Relaxed point defects in Ca4Ta6O19 (I23)

Each is one defect in a periodic cell, named by the atoms that it adds and removes. Nearby atoms may have rearranged, and its site needn't be the most stable one. Unless it was free, the lattice is the bulk crystal's, which may come from another functional.

Ti in place of one Ta atom (Ca32O152Ta47Ti, charge -2, atomic moments summing to 0.8 μB), loosely relaxed in r2SCAN:
232
Lattice="9.2567 9.2567 -9.2567 9.2567 9.2567 9.2567 9.2567 -9.2567 -9.2567" pbc="T T T"
Ca 17.216 -1.293 -17.206
O 18.732 2.638 -15.486
O 18.493 -0.005 -15.157
O 16.53 1.601 -14.101
O 13.883 -4.627 -13.877
O 13.88 -1.28 -13.878
Ta 15.428 -0.001 -13.878
O 13.88 1.277 -13.875
Ta 18.508 1.546 -13.885
O 13.888 4.623 -13.884
O 19.808 4.62 -13.891
O 16.531 -1.603 -13.651
Ca 12.564 -5.908 -12.552
Ca 12.577 3.319 -12.578
Ca 21.827 3.328 -12.584
Ta 18.505 4.626 -12.359
O 18.288 2.647 -12.282
O 12.274 -0.229 -11.901
O 15.481 0.226 -11.903
O 20.107 4.403 -11.232
O 16.915 4.854 -11.233
O 14.105 -1.969 -10.851
O 13.655 1.978 -10.852
O 14.11 7.282 -10.861
O 23.371 7.279 -10.855
Ta 13.877 -0.002 -10.799
Ca 17.208 1.302 -10.56
Ca 10.559 -1.387 -10.517
O 13.884 4.63 -10.536
O 11.915 -3.053 -9.459
O 15.862 3.029 -9.483
O 11.907 6.232 -9.483
O 21.169 6.228 -9.48
O 9.268 -5.924 -9.256
Ti 10.785 -4.609 -9.257
O 9.272 -3.342 -9.266
Ta 13.834 -3.091 -9.259
O 9.255 -0.021 -9.25
O 15.166 0.011 -9.254
Ta 13.886 3.081 -9.253
O 9.259 3.349 -9.259
O 18.514 3.347 -9.256
Ta 10.807 4.63 -9.256
Ta 16.968 4.629 -9.257
Ta 20.061 4.629 -9.256
O 9.258 5.908 -9.254
O 18.514 5.91 -9.257
Ta 13.886 6.183 -9.262
Ta 23.144 6.178 -9.254
O 21.864 9.255 -9.253
O 24.422 9.256 -9.251
O 12.608 0 -9.248
O 11.912 -6.193 -9.055
O 11.908 3.029 -9.027
O 21.169 3.028 -9.031
O 15.862 6.23 -9.033
Ca 10.559 -7.858 -8.01
Ca 10.562 1.295 -7.955
Ca 19.816 1.306 -7.951
O 13.886 4.633 -7.977
Ca 17.205 7.955 -7.953
Ta 13.896 -0.003 -7.703
O 14.112 1.983 -7.651
O 13.656 7.286 -7.663
O 22.919 7.28 -7.653
Ta 13.877 9.268 -7.714
Ta 23.139 9.261 -7.702
O 13.678 -1.967 -7.648
O 7.672 -4.848 -7.277
O 10.859 -4.415 -7.294
O 7.658 4.397 -7.281
O 16.915 4.404 -7.282
O 10.858 4.856 -7.28
O 20.108 4.854 -7.28
O 15.499 -0.216 -6.6
O 12.291 0.229 -6.602
O 15.481 9.037 -6.61
O 24.74 9.03 -6.599
O 12.273 9.492 -6.614
O 21.54 9.482 -6.599
Ta 9.301 -4.634 -6.213
O 9.036 -2.652 -6.227
O 9.488 2.649 -6.229
O 18.742 2.653 -6.228
Ta 9.259 4.624 -6.174
Ta 18.504 4.631 -6.154
O 9.025 6.6 -6.227
O 18.288 6.61 -6.23
O 18.739 11.912 -6.23
Ca 12.574 -3.353 -5.971
Ca 5.958 -5.917 -5.941
O 9.266 -0.002 -5.907
Ca 5.932 3.321 -5.927
Ca 15.198 3.326 -5.929
Ca 12.583 5.937 -5.937
Ca 21.829 5.929 -5.931
O 18.51 9.263 -5.911
O 11.242 -1.605 -4.86
O 7.287 1.599 -4.854
O 11.227 7.657 -4.861
O 20.486 7.657 -4.853
O 16.531 10.862 -4.856
O 16.543 1.604 -4.847
O 7.989 -4.627 -4.633
Ta 9.265 -1.556 -4.634
O 4.635 -1.28 -4.634
O 13.895 -1.278 -4.627
Ta 6.185 -0.002 -4.632
Ta 12.345 -0.007 -4.628
Ta 15.44 0.004 -4.624
O 4.637 1.278 -4.631
O 13.891 1.279 -4.622
Ta 9.264 1.543 -4.624
Ta 18.521 1.557 -4.625
O 7.981 4.624 -4.629
O 10.54 4.627 -4.63
O 13.888 4.63 -4.628
O 17.246 4.629 -4.626
O 19.807 4.63 -4.621
Ta 9.251 7.706 -4.626
Ta 18.508 7.711 -4.63
O 13.88 7.981 -4.64
Ta 12.331 9.258 -4.641
Ta 15.428 9.259 -4.634
Ta 21.588 9.255 -4.617
O 13.88 10.538 -4.634
Ta 18.508 10.808 -4.63
O 7.286 -1.602 -4.405
O 16.544 -1.597 -4.399
O 11.241 1.597 -4.401
O 16.531 7.658 -4.41
O 11.228 10.856 -4.403
O 20.485 10.857 -4.4
O 9.267 -0.002 -3.35
O 18.501 9.262 -3.354
Ca 5.938 -3.324 -3.328
Ca 15.187 -3.321 -3.331
Ca 12.585 3.325 -3.319
Ca 5.929 5.929 -3.304
Ca 15.217 5.916 -3.316
O 9.257 9.252 -3.344
Ta 9.259 4.626 -3.076
Ta 18.516 13.89 -3.081
O 9.488 -2.654 -3.032
O 9.037 2.65 -3.027
O 18.298 2.651 -3.03
Ta 18.561 4.633 -3.041
O 9.485 6.603 -3.026
O 18.732 6.618 -3.029
O 18.286 11.913 -3.028
O 3.033 -0.224 -2.655
O 12.289 -0.232 -2.651
O 6.241 0.221 -2.656
O 12.283 9.03 -2.659
O 15.483 9.483 -2.656
O 15.49 0.226 -2.646
O 10.862 4.405 -1.98
O 20.119 4.421 -1.962
O 16.928 4.843 -1.981
O 7.66 4.852 -1.983
O 20.115 13.661 -1.974
O 16.914 14.116 -1.975
Ta 4.638 0.013 -1.553
O 4.419 1.975 -1.611
O 13.658 1.972 -1.596
O 14.112 7.28 -1.607
Ta 13.881 9.25 -1.555
O 13.659 11.232 -1.603
Ta 13.889 0.002 -1.545
Ca 1.307 -1.294 -1.304
Ca 10.559 -1.307 -1.308
Ca 7.94 1.329 -1.289
Ca 17.208 1.331 -1.305
O 4.646 4.629 -1.289
O 13.887 4.627 -1.284
Ca 10.565 7.94 -1.299
Ca 17.217 10.547 -1.307
O 13.888 13.886 -1.279
O 6.593 3.038 -0.215
O 15.858 3.033 -0.225
O 11.919 6.224 -0.221
O 15.865 12.283 -0.231
O 3.35 0.014 -0.009
O 5.908 -0.002 -0.002
O 9.252 0.002 -0.003
O 18.512 0.016 -0.006
Ta 4.562 3.1 0.004
Ta 13.902 3.088 0.002
O 9.257 3.352 -0.001
Ta 7.682 4.624 0
Ta 10.806 4.634 0.001
Ta 17.045 4.612 -0.002
O 9.259 5.908 0.002
Ta 13.914 6.167 0
O 9.253 9.25 0.003
O 12.607 9.259 -0.003
O 15.165 9.256 -0.005
Ta 13.887 12.334 -0.004
Ta 16.966 13.884 0
O 11.914 3.034 0.226
O 6.598 6.222 0.214
O 15.865 6.213 0.221
O 15.865 15.486 0.229
Ca 10.561 1.315 1.299
O 4.644 4.637 1.293
O 13.89 4.627 1.287
Ca 7.941 7.929 1.292
Ca 17.202 7.92 1.3
O 13.892 13.884 1.279
Ta 13.891 9.254 1.545
O 4.847 1.977 1.594
O 14.111 1.975 1.607
O 13.666 7.283 1.597
O 14.115 11.233 1.597
O 7.659 4.41 1.984
O 10.862 4.855 1.983
O 15.491 9.033 2.648
O 12.289 9.485 2.649
O 9.036 6.608 3.029
Ta 9.259 4.631 3.077
Ca 5.933 3.326 3.301
Ca 12.589 5.931 3.318
O 9.262 9.259 3.351
O 11.24 7.658 4.4
O 4.628 4.623 4.621
O 7.981 4.636 4.63
O 10.54 4.63 4.632
Ta 9.264 7.714 4.626
Ta 12.346 9.261 4.627
O 11.242 10.86 4.853
O 9.27 9.26 5.908
O 9.488 6.609 6.231

Sb in place of one O atom (Ca16O75SbTa24, charge -1), loosely relaxed in r2SCAN:
116
Lattice="-9.2567 -9.2567 0 -9.2567 0 -9.2567 0 -9.2567 -9.2567" pbc="T T T"
Sb -9.754 -9.754 -18.04
O -13.818 -13.902 -17.262
Ca -17.177 -16.985 -17.006
Ca -11.42 -11.42 -16.353
Ca -12.541 -15.145 -15.326
O -9.328 -11.88 -15.323
O -9.064 -6.535 -15.325
Ca -15.148 -12.445 -15.226
O -8.496 -9.122 -14.788
O -11.146 -7.665 -14.143
O -13.995 -17.192 -13.961
O -13.739 -13.74 -14.028
O -7.194 -11.004 -13.955
O -13.901 -10.507 -13.957
Ta -6.407 -9.17 -14.048
O -10.505 -13.813 -13.871
O -11.184 -10.758 -13.941
Ta -12.353 -9.149 -13.936
O -17.192 -13.807 -13.777
Ta -9.142 -10.73 -13.793
Ta -9.19 -7.566 -13.647
O -7.224 -7.44 -13.501
Ca -15.062 -15.069 -12.703
Ca -12.444 -12.541 -12.623
O -9.443 -9.177 -12.487
Ta -9.235 -13.863 -12.315
O -9.055 -11.845 -12.239
O -9.463 -6.512 -12.111
Ta -9.172 -4.463 -12.11
O -15.466 -9.47 -11.956
O -6.403 -9.459 -12
O -12.274 -9.119 -11.97
O -3.19 -9.067 -11.978
O -7.44 -5.013 -11.293
O -11.008 -4.554 -11.321
O -7.662 -14.052 -11.176
O -10.775 -13.639 -11.179
O -5.005 -7.224 -11.072
O -13.663 -11.31 -10.903
O -4.373 -11.149 -10.851
Ta -4.867 -9.189 -10.945
Ca -10.766 -17.173 -10.798
Ta -13.863 -9.342 -10.842
O -14.049 -7.338 -10.848
O -13.811 -13.995 -10.577
Ca -16.978 -10.768 -10.598
Ca -10.613 -8.083 -10.568
Ca -7.946 -10.613 -10.429
O -9.121 -3.729 -10.022
O -11.809 -15.431 -9.507
O -11.846 -6.272 -9.457
Ta -4.586 -12.353 -9.367
O -6.549 -12.272 -9.393
O -3.729 -8.497 -9.389
Ta -10.732 -4.718 -9.375
O -6.538 -3.192 -9.446
Ta -13.844 -12.502 -9.296
O -15.096 -9.393 -9.325
O -6.025 -9.448 -9.336
O -12.534 -9.303 -9.312
Ta -4.46 -6.41 -9.338
Ta -13.864 -6.2 -9.273
Ta -7.567 -4.873 -9.328
Ta -7.669 -13.871 -9.171
Ta -10.724 -13.828 -9.157
O -9.202 -12.535 -9.215
O -9.287 -9.285 -9.229
O -11.888 -3.196 -9.182
O -9.188 -15.095 -9.119
O -11.873 -12.262 -9.057
O -6.511 -6.406 -9.051
O -9.177 -6.027 -9.072
O -6.556 -15.471 -9.04
O -4.497 -4.753 -8.058
Ca -10.576 -10.573 -7.941
Ca -8.089 -7.945 -7.897
O -4.573 -11.187 -7.754
Ta -13.834 -9.361 -7.788
Ta -4.725 -9.145 -7.78
O -14.044 -11.301 -7.688
O -13.635 -7.338 -7.738
O -4.554 -7.196 -7.505
O -7.662 -4.376 -7.368
O -10.756 -4.569 -7.33
O -10.825 -14.041 -7.215
O -7.609 -13.659 -7.205
O -6.276 -9.055 -6.667
O -15.431 -9.007 -6.701
O -12.263 -9.459 -6.642
O -3.191 -9.334 -6.633
O -9.459 -11.87 -6.253
O -9.12 -6.543 -6.24
Ta -9.147 -4.577 -6.164
Ta -9.218 -13.84 -6.017
O -9.301 -9.199 -5.981
Ca -3.341 -5.894 -6.01
Ca -5.9 -3.25 -5.913
O -7.336 -10.773 -4.875
O -11.311 -7.608 -4.851
O -4.752 -1.196 -4.755
Ta -9.357 -10.723 -4.685
Ta -12.5 -9.219 -4.673
Ta -6.2 -9.234 -4.645
O -4.649 -7.912 -4.609
Ta -9.344 -7.668 -4.648
O -7.911 -4.644 -4.609
O -4.607 -4.606 -4.649
O -11.3 -10.825 -4.472
O -7.337 -7.661 -4.465
O -1.197 -4.502 -4.507
O -9.394 -9.186 -3.42
Ca -3.248 -3.339 -3.361
Ca -5.915 -5.917 -3.336
O -9.008 -11.812 -3.085
O -9.468 -6.555 -3.047
O -4.652 -4.649 -1.345

Sb in place of one O atom (Ca16O75SbTa24, charge +1), loosely relaxed in r2SCAN:
116
Lattice="-9.2567 -9.2567 0 -9.2567 0 -9.2567 0 -9.2567 -9.2567" pbc="T T T"
O -13.866 -13.863 -17.221
Ca -10.451 -10.677 -17.041
Ca -16.69 -16.612 -16.627
O -9.462 -11.922 -15.417
O -9.219 -6.587 -15.414
Ca -12.667 -15.146 -15.218
Ca -15.212 -12.535 -15.237
O -9.411 -9.31 -15.069
O -7.324 -10.876 -14.039
O -13.934 -10.564 -13.972
O -11.314 -7.674 -14.018
O -17.289 -13.897 -13.871
O -13.999 -13.865 -13.864
O -10.56 -13.874 -13.877
Ta -12.394 -9.341 -13.924
Ta -9.375 -7.755 -13.874
O -7.341 -7.678 -13.853
O -13.93 -17.21 -13.829
Ta -9.301 -10.822 -13.778
Ta -6.217 -9.304 -13.835
O -11.276 -10.922 -13.619
Ca -15.268 -15.274 -12.626
Ca -12.602 -12.654 -12.53
O -9.248 -9.27 -12.524
Ta -9.28 -13.894 -12.34
O -9.452 -6.622 -12.259
Ta -9.362 -4.667 -12.328
O -9.065 -11.918 -12.2
O -15.381 -9.389 -12
O -6.26 -9.412 -11.878
O -12.32 -9.102 -11.926
O -2.985 -8.987 -11.896
Ca -16.274 -11.545 -11.545
O -7.64 -14.048 -11.264
O -10.889 -13.682 -11.241
O -7.704 -4.663 -11.237
O -10.904 -4.43 -11.18
O -13.882 -11.24 -10.864
O -4.417 -11.211 -10.869
O -4.838 -7.271 -10.881
O -14.077 -7.249 -10.881
Ta -13.881 -9.205 -10.825
Ta -4.607 -9.246 -10.798
Ca -10.43 -17.013 -10.647
Ca -7.948 -10.534 -10.55
O -13.812 -13.878 -10.545
Ca -10.531 -7.929 -10.532
O -11.894 -15.504 -9.468
Sb -17.374 -9.512 -9.484
O -9.295 -15.087 -9.397
O -6.595 -12.261 -9.434
O -11.926 -6.298 -9.388
O -6.553 -3.188 -9.41
Ta -10.827 -13.868 -9.257
Ta -7.741 -13.819 -9.313
O -9.26 -9.259 -9.255
O -3.338 -9.255 -9.264
O -5.879 -9.245 -9.264
Ta -4.609 -6.168 -9.293
Ta -13.886 -6.146 -9.278
O -9.289 -5.979 -9.329
O -9.271 -12.548 -9.203
Ta -13.857 -12.34 -9.199
Ta -4.594 -12.31 -9.243
O -12.666 -9.264 -9.249
O -15.237 -9.171 -9.241
Ta -10.837 -4.659 -9.204
Ta -7.754 -4.673 -9.191
O -6.587 -15.384 -9.129
O -11.901 -12.209 -9.107
O -6.59 -6.232 -9.066
O -9.31 -3.456 -9.027
O -11.897 -3.004 -9.02
Ca -7.952 -7.969 -7.967
O -4.56 -4.64 -7.975
Ca -10.524 -10.57 -7.95
O -4.829 -11.215 -7.651
Ta -13.87 -9.256 -7.675
Ta -4.592 -9.234 -7.728
O -4.412 -7.283 -7.663
O -14.105 -11.225 -7.638
O -13.857 -7.252 -7.625
O -10.883 -14.058 -7.3
O -7.7 -13.867 -7.284
O -10.926 -4.861 -7.236
O -7.632 -4.476 -7.234
O -6.262 -9.086 -6.66
O -2.98 -9.501 -6.62
O -12.305 -9.406 -6.587
O -15.442 -9.131 -6.552
O -9.073 -6.59 -6.315
Ta -9.307 -13.849 -6.15
O -9.443 -11.899 -6.229
Ta -9.284 -4.616 -6.176
O -9.224 -9.245 -5.988
Ca -3.351 -5.938 -5.921
Ca -5.991 -3.327 -5.93
O -11.294 -7.573 -4.92
O -7.325 -10.843 -4.662
Ta -6.227 -9.186 -4.71
O -4.646 -7.995 -4.708
Ta -9.332 -7.687 -4.738
Ta -9.372 -10.754 -4.611
Ta -12.372 -9.185 -4.578
O -8.012 -4.628 -4.631
O -4.682 -4.631 -4.628
O -1.362 -4.635 -4.615
O -4.638 -1.25 -4.578
O -11.321 -10.868 -4.499
O -7.343 -7.64 -4.465
O -9.501 -9.19 -3.464
Ca -5.992 -5.938 -3.329
Ca -3.363 -3.319 -3.342
O -9.179 -11.939 -3.106
O -9.457 -6.589 -3.093
O -4.58 -4.599 -1.268

Sb in place of one O atom (Ca16O75SbTa24, charge +3), loosely relaxed in r2SCAN:
116
Lattice="-9.2567 -9.2567 0 -9.2567 0 -9.2567 0 -9.2567 -9.2567" pbc="T T T"
O -13.887 -13.925 -17.188
Ca -10.564 -10.647 -17.225
Ca -16.236 -16.206 -16.2
O -9.515 -11.893 -15.498
O -9.143 -6.572 -15.449
Ca -12.644 -15.198 -15.253
Ca -15.243 -12.591 -15.179
O -9.447 -9.307 -15.12
O -7.334 -10.897 -14.064
O -11.296 -7.632 -14.049
O -13.934 -17.245 -13.888
O -10.589 -13.85 -13.86
Ta -12.339 -9.302 -13.925
Ta -9.353 -7.752 -13.934
O -7.303 -7.661 -13.87
O -13.973 -13.955 -13.825
O -17.262 -13.918 -13.846
Ta -9.3 -10.818 -13.828
Ta -6.217 -9.326 -13.814
O -13.915 -10.517 -13.729
O -11.272 -10.914 -13.641
Ca -12.552 -12.609 -12.598
O -9.194 -9.27 -12.599
Ca -15.288 -15.283 -12.503
Ta -9.223 -13.86 -12.307
O -9.422 -6.644 -12.284
Ta -9.333 -4.701 -12.301
O -9.146 -11.901 -12.198
O -3.105 -9.113 -11.955
O -15.554 -9.403 -11.866
O -6.24 -9.417 -11.878
O -12.182 -9.075 -11.914
Ca -11.611 -16.199 -11.56
Ca -16.198 -11.667 -11.556
O -7.635 -14.039 -11.221
O -10.922 -13.85 -11.241
O -7.688 -4.679 -11.207
O -10.907 -4.462 -11.184
O -13.852 -11.273 -10.9
O -14.058 -7.32 -10.927
O -4.476 -11.303 -10.838
Ta -4.588 -9.381 -10.771
Ta -13.731 -9.293 -10.834
O -4.668 -7.301 -10.845
O -13.913 -13.926 -10.521
Ca -7.972 -10.58 -10.519
Ca -10.498 -7.929 -10.533
O -11.962 -15.448 -9.372
O -6.6 -12.272 -9.389
O -11.925 -6.326 -9.373
O -6.575 -3.118 -9.389
O -9.268 -15.079 -9.251
Ta -7.734 -13.848 -9.255
O -12.601 -9.283 -9.287
O -15.135 -9.175 -9.319
Ta -13.889 -6.229 -9.343
O -9.29 -5.942 -9.316
Ta -10.79 -13.913 -9.207
O -9.262 -12.548 -9.227
Ta -13.839 -12.41 -9.205
Ta -4.629 -12.391 -9.152
O -3.376 -9.421 -9.207
O -9.255 -9.264 -9.233
O -5.912 -9.206 -9.238
Ta -4.694 -6.221 -9.199
Ta -10.849 -4.691 -9.22
O -6.583 -15.428 -9.092
O -11.911 -12.253 -9.137
O -6.64 -6.233 -9.074
Ta -7.773 -4.597 -9.139
O -9.335 -3.414 -9.05
O -11.923 -3.04 -9
Ca -10.553 -10.577 -7.961
Ca -7.957 -7.951 -7.976
O -4.61 -4.655 -7.934
O -14.091 -11.248 -7.658
Ta -14.005 -9.297 -7.749
Ta -4.651 -9.292 -7.714
O -4.874 -11.264 -7.575
O -13.886 -7.274 -7.621
O -4.45 -7.334 -7.611
O -10.902 -14.003 -7.248
O -7.633 -13.846 -7.225
O -10.93 -4.89 -7.24
O -7.665 -4.472 -7.208
O -3.026 -9.546 -6.595
O -12.331 -9.382 -6.647
O -15.499 -9.141 -6.571
O -6.3 -9.128 -6.601
O -9.088 -6.582 -6.252
O -9.361 -11.89 -6.194
Ta -9.315 -13.839 -6.122
Ta -9.352 -4.572 -6.147
O -9.282 -9.234 -5.879
Ca -3.355 -5.921 -5.911
Ca -5.96 -3.34 -5.907
O -7.246 -10.907 -4.664
Ta -12.398 -9.281 -4.717
Ta -6.194 -9.202 -4.686
O -4.631 -8.011 -4.656
Ta -9.247 -7.66 -4.697
O -11.269 -7.636 -4.678
Ta -9.274 -10.778 -4.566
O -8.037 -4.596 -4.612
O -4.656 -4.631 -4.6
O -1.331 -4.632 -4.603
O -4.661 -1.314 -4.639
O -7.266 -7.607 -4.453
O -11.226 -10.817 -4.445
O -9.073 -9.219 -3.33
Ca -5.964 -5.93 -3.29
Ca -3.351 -3.333 -3.302
O -9.141 -11.964 -3.066
O -9.459 -6.567 -3.089
Sb -7.92 -8.775 -1.417
O -4.608 -4.656 -1.242

Sb in place of one O atom (Ca16O75SbTa24, atomic moments summing to 0.4 μB), loosely relaxed in r2SCAN:
116
Lattice="-9.2567 -9.2567 0 -9.2567 0 -9.2567 0 -9.2567 -9.2567" pbc="T T T"
Sb -9.749 -9.836 -18.022
O -13.792 -13.897 -17.271
Ca -17.16 -16.94 -17.041
Ca -11.508 -11.508 -16.269
O -9.06 -6.537 -15.352
Ca -12.555 -15.172 -15.316
O -9.352 -11.88 -15.338
Ca -15.17 -12.444 -15.21
O -8.55 -9.128 -14.845
O -11.154 -7.663 -14.16
Ta -6.408 -9.17 -14.062
O -13.998 -17.197 -13.967
O -13.741 -13.739 -14.03
O -7.21 -10.989 -13.965
O -13.904 -10.504 -13.968
O -10.508 -13.807 -13.865
O -11.198 -10.764 -13.932
Ta -12.362 -9.147 -13.936
O -17.195 -13.807 -13.774
Ta -9.158 -10.734 -13.802
Ta -9.202 -7.569 -13.673
O -7.233 -7.454 -13.529
Ca -15.072 -15.076 -12.709
Ca -12.454 -12.559 -12.594
O -9.429 -9.177 -12.51
Ta -9.237 -13.856 -12.312
O -9.065 -11.844 -12.243
O -9.46 -6.518 -12.13
Ta -9.174 -4.472 -12.107
O -15.454 -9.457 -11.957
O -6.399 -9.456 -12.007
O -12.265 -9.122 -11.971
O -3.177 -9.065 -11.971
O -7.445 -5.009 -11.287
O -11.002 -4.564 -11.313
O -7.663 -14.046 -11.176
O -10.774 -13.654 -11.17
O -4.995 -7.222 -11.069
O -13.685 -11.307 -10.894
O -4.361 -11.146 -10.855
Ta -4.868 -9.19 -10.948
Ca -10.784 -17.114 -10.808
Ta -13.85 -9.332 -10.841
O -14.043 -7.334 -10.847
O -13.799 -13.996 -10.569
Ca -16.874 -10.813 -10.634
Ca -10.595 -8.07 -10.571
Ca -7.946 -10.605 -10.44
O -9.123 -3.722 -10.003
O -11.805 -15.44 -9.493
O -11.843 -6.273 -9.455
Ta -4.581 -12.352 -9.374
O -6.541 -12.269 -9.397
O -3.71 -8.514 -9.389
Ta -10.735 -4.714 -9.363
O -6.532 -3.205 -9.431
Ta -13.833 -12.505 -9.284
O -15.106 -9.396 -9.33
O -6.016 -9.442 -9.338
O -12.544 -9.301 -9.306
Ta -4.461 -6.41 -9.335
Ta -13.851 -6.198 -9.273
Ta -7.571 -4.881 -9.318
Ta -7.664 -13.859 -9.175
O -9.2 -12.545 -9.211
O -9.285 -9.286 -9.227
O -11.867 -3.162 -9.181
O -9.18 -15.109 -9.113
Ta -10.72 -13.833 -9.148
O -11.867 -12.264 -9.057
O -9.183 -6.028 -9.077
O -6.553 -15.463 -9.043
O -6.51 -6.409 -9.048
O -4.493 -4.759 -8.053
Ca -10.575 -10.57 -7.934
Ca -8.085 -7.951 -7.893
O -4.581 -11.194 -7.753
Ta -13.841 -9.361 -7.785
Ta -4.718 -9.151 -7.779
O -14.045 -11.299 -7.683
O -13.649 -7.337 -7.738
O -4.556 -7.206 -7.508
O -7.67 -4.381 -7.363
O -10.768 -4.582 -7.324
O -10.825 -14.039 -7.21
O -7.607 -13.661 -7.206
O -6.275 -9.065 -6.667
O -15.458 -8.997 -6.719
O -12.267 -9.451 -6.641
O -3.177 -9.35 -6.64
O -9.454 -11.867 -6.241
O -9.135 -6.547 -6.234
Ta -9.151 -4.585 -6.157
Ta -9.218 -13.834 -6.017
O -9.305 -9.204 -5.956
Ca -3.352 -5.891 -6.008
Ca -5.906 -3.255 -5.906
O -7.343 -10.772 -4.847
O -11.315 -7.611 -4.834
O -4.76 -1.191 -4.766
Ta -9.366 -10.727 -4.665
Ta -12.498 -9.224 -4.672
Ta -6.204 -9.233 -4.652
O -4.649 -7.911 -4.612
Ta -9.346 -7.67 -4.64
O -7.916 -4.642 -4.609
O -4.617 -4.611 -4.647
O -11.308 -10.833 -4.465
O -7.344 -7.664 -4.464
O -1.193 -4.504 -4.504
O -9.414 -9.185 -3.393
Ca -3.256 -3.36 -3.361
Ca -5.921 -5.922 -3.335
O -9.01 -11.81 -3.061
O -9.466 -6.555 -3.041
O -4.642 -4.645 -1.346

Sb in place of one O atom (Ca16O75SbTa24, charge +2, atomic moments summing to 0.5 μB), loosely relaxed in r2SCAN:
116
Lattice="-9.2567 -9.2567 0 -9.2567 0 -9.2567 0 -9.2567 -9.2567" pbc="T T T"
O -13.876 -13.869 -17.227
Ca -10.58 -10.702 -17.017
Ca -16.589 -16.534 -16.54
O -9.472 -11.92 -15.437
O -9.212 -6.582 -15.427
Ca -15.2 -12.534 -15.261
Ca -12.652 -15.147 -15.22
O -9.414 -9.317 -15.096
O -7.326 -10.895 -14.055
O -13.937 -10.559 -13.951
O -11.313 -7.675 -14.033
O -13.938 -17.219 -13.852
O -17.275 -13.9 -13.867
O -14.001 -13.867 -13.869
O -10.563 -13.873 -13.871
Ta -12.395 -9.341 -13.928
Ta -9.379 -7.76 -13.903
O -7.333 -7.683 -13.903
Ta -9.301 -10.829 -13.791
Ta -6.224 -9.322 -13.849
O -11.278 -10.922 -13.643
Ca -15.266 -15.303 -12.644
O -9.236 -9.274 -12.553
Ca -12.566 -12.673 -12.55
Ta -9.282 -13.896 -12.331
O -9.433 -6.635 -12.272
Ta -9.351 -4.685 -12.324
O -9.08 -11.918 -12.205
O -15.395 -9.4 -11.979
O -6.272 -9.408 -11.893
O -12.286 -9.099 -11.929
O -3.004 -8.982 -11.896
Ca -16.136 -11.674 -11.678
O -7.644 -14.052 -11.26
O -10.886 -13.689 -11.227
O -7.68 -4.682 -11.24
O -10.901 -4.436 -11.186
O -13.842 -11.244 -10.881
O -4.433 -11.206 -10.868
Ta -13.848 -9.215 -10.855
O -14.073 -7.265 -10.877
O -4.842 -7.267 -10.88
Ta -4.631 -9.245 -10.8
Ca -10.566 -16.999 -10.663
O -13.828 -13.869 -10.545
Ca -7.957 -10.539 -10.549
Ca -10.515 -7.921 -10.541
Sb -17.244 -9.634 -9.571
O -11.91 -15.495 -9.455
O -9.3 -15.107 -9.385
O -6.602 -12.272 -9.43
O -11.924 -6.29 -9.381
O -6.548 -3.146 -9.421
Ta -7.741 -13.838 -9.31
Ta -4.61 -12.315 -9.252
O -12.685 -9.262 -9.251
O -15.237 -9.191 -9.253
O -5.899 -9.238 -9.268
O -3.348 -9.241 -9.267
Ta -4.634 -6.156 -9.292
Ta -13.879 -6.149 -9.286
O -9.285 -5.941 -9.329
Ta -10.82 -13.873 -9.241
O -9.264 -12.564 -9.189
Ta -13.83 -12.336 -9.204
O -9.259 -9.251 -9.249
Ta -10.832 -4.65 -9.21
Ta -7.751 -4.631 -9.199
O -6.591 -15.41 -9.146
O -11.888 -12.204 -9.099
O -6.603 -6.207 -9.062
O -9.312 -3.408 -9.056
O -11.907 -3.003 -9.026
Ca -7.955 -7.948 -7.966
O -4.559 -4.629 -7.976
Ca -10.493 -10.58 -7.928
O -4.828 -11.208 -7.664
Ta -13.853 -9.266 -7.66
Ta -4.618 -9.222 -7.734
O -4.435 -7.276 -7.665
O -14.102 -11.225 -7.642
O -13.887 -7.259 -7.628
O -10.878 -14.047 -7.288
O -7.681 -13.889 -7.279
O -10.916 -4.848 -7.242
O -7.643 -4.455 -7.24
O -3.005 -9.491 -6.623
O -12.289 -9.403 -6.59
O -15.459 -9.16 -6.577
O -6.272 -9.076 -6.649
O -9.076 -6.591 -6.295
O -9.422 -11.894 -6.201
Ta -9.282 -4.616 -6.168
Ta -9.295 -13.837 -6.143
O -9.217 -9.243 -5.94
Ca -3.343 -5.935 -5.93
Ca -5.977 -3.343 -5.927
O -11.288 -7.585 -4.894
O -7.307 -10.849 -4.668
Ta -6.23 -9.178 -4.702
O -4.647 -7.997 -4.687
Ta -9.321 -7.684 -4.714
Ta -9.357 -10.754 -4.567
Ta -12.377 -9.188 -4.578
O -8.014 -4.63 -4.625
O -4.663 -4.632 -4.63
O -1.345 -4.637 -4.608
O -4.638 -1.255 -4.593
O -11.306 -10.854 -4.473
O -7.335 -7.627 -4.437
O -9.459 -9.191 -3.408
Ca -5.976 -5.92 -3.331
Ca -3.356 -3.323 -3.338
O -9.138 -11.952 -3.085
O -9.473 -6.595 -3.063
O -4.584 -4.605 -1.277
